Relaxed surfaces of Ba3KNa5O6 (P21/m)

Miller indices refer to the conventional cell with roughly a = 6.8 Å, b = 3.9 Å, c = 19.4 Å, beta = 89.9°. A slab's termination, or an adsorbate's site, needn't be the most stable one. Unless it was free, the lattice is the bulk crystal's, which may come from another functional.

A (001) slab (6 Ba, 2 K, 10 Na and 12 O atoms), relaxed in r2SCAN+rVV10:
30
Lattice="3.9358 0 0 0 6.8296 0 0 0 33.4299" pbc="T T F"
K 2.952 0.541 7.654
Na 0.984 3.985 8.147
O 2.952 2.897 8.875
O 0.984 6.189 8.931
Ba 0.984 1.682 10.442
Ba 2.952 5.123 10.465
O 2.952 0.577 11.993
O 0.984 3.957 12.009
Na 2.952 2.839 12.818
Na 0.984 6.244 12.821
Na 2.952 0.566 14.347
Na 0.984 3.966 14.353
O 2.952 2.834 15.176
O 0.984 6.251 15.164
Ba 0.984 1.697 16.718
Ba 2.952 5.114 16.712
O 2.952 0.56 18.266
O 0.984 3.977 18.254
Na 2.952 2.844 19.077
Na 0.984 6.244 19.083
Na 2.952 0.567 20.609
Na 0.984 3.972 20.612
O 2.952 2.853 21.421
O 0.984 6.233 21.437
Ba 0.984 1.687 22.965
Ba 2.952 5.128 22.988
O 2.952 0.621 24.499
O 0.984 3.913 24.555
Na 2.952 2.825 25.283
K 0.984 6.269 25.776

A (001) slab (12 Ba, 4 K, 20 Na and 24 O atoms), relaxed in r2SCAN+rVV10 with the first 32 atoms held:
60
Lattice="3.9358 0 0 0 6.8296 0 0 0 52.7529" pbc="T T F"
Ba 0.984 1.689 16.715
Ba 2.952 5.122 16.715
O 0.984 3.979 18.234
O 2.952 0.556 18.286
Na 2.952 2.839 19.056
Na 0.984 6.249 19.104
Na 2.952 0.591 20.644
Na 0.984 3.95 20.576
O 2.952 2.888 21.394
O 0.984 6.199 21.463
Ba 2.952 5.095 22.936
Ba 0.984 1.724 23.016
O 2.952 0.657 24.451
O 0.984 3.843 24.645
Na 2.952 2.877 25.446
K 0.984 6.194 25.53
K 2.952 0.636 27.223
Na 0.984 3.952 27.307
O 2.952 2.987 28.108
O 0.984 6.172 28.302
Ba 2.952 5.105 29.737
Ba 0.984 1.735 29.817
O 2.952 0.631 31.29
O 0.984 3.941 31.359
Na 0.984 6.239 32.109
Na 2.952 2.879 32.177
Na 2.952 0.581 33.649
Na 0.984 3.99 33.697
O 2.952 2.851 34.519
O 0.984 6.274 34.467
Ba 0.984 1.708 36.038
Ba 2.952 5.141 36.038
K 2.952 0.539 7.654
Na 0.984 3.99 8.138
O 2.952 2.9 8.871
O 0.984 6.19 8.927
Ba 0.984 1.685 10.438
Ba 2.952 5.122 10.463
O 2.952 0.578 11.989
O 0.984 3.954 12.006
Na 2.952 2.84 12.82
Na 0.984 6.243 12.817
Na 2.952 0.566 14.341
Na 0.984 3.967 14.355
O 2.952 2.829 15.179
O 0.984 6.256 15.158
O 2.952 0.573 37.595
O 0.984 4 37.574
Na 2.952 2.862 38.398
Na 0.984 6.263 38.411
Na 2.952 0.586 39.936
Na 0.984 3.99 39.933
O 2.952 2.876 40.746
O 0.984 6.251 40.764
Ba 0.984 1.707 42.29
Ba 2.952 5.145 42.315
O 2.952 0.64 43.826
O 0.984 3.929 43.882
Na 2.952 2.84 44.615
K 0.984 6.291 45.099
